Relaxed structures from a DFT study of RhSi (Pnma)

They can include metastable forms and reference structures, such as a clean host or a free molecule. Learned potentials proposed many of the starting structures, and made any amorphous part.

A crystal (RhSi), relaxed in rev-vdW-DF2:
{"group": "Pnma", "cell": {"a": 5.57, "b": 3.107, "c": 6.393}, "sites": [["Rh", "4c", 0.0025, 0.25, 0.2025], ["Si", "4c", 0.1854, 0.25, 0.5573]]}

A crystal (RhSi), relaxed in r2SCAN+rVV10:
{"group": "Pnma", "cell": {"a": 5.537, "b": 3.073, "c": 6.374}, "sites": [["Rh", "4c", 0.0023, 0.25, 0.2022], ["Si", "4c", 0.1838, 0.25, 0.5564]]}

A crystal (RhSi), relaxed in optB88-vdW:
{"group": "Pnma", "cell": {"a": 5.586, "b": 3.153, "c": 6.392}, "sites": [["Rh", "4c", 0.002, 0.25, 0.2033], ["Si", "4c", 0.1858, 0.25, 0.5588]]}

A crystal (RhSi), relaxed in RPBE:
{"group": "Pnma", "cell": {"a": 5.611, "b": 3.122, "c": 6.456}, "sites": [["Rh", "4c", 0.0022, 0.25, 0.2027], ["Si", "4c", 0.1844, 0.25, 0.5563]]}
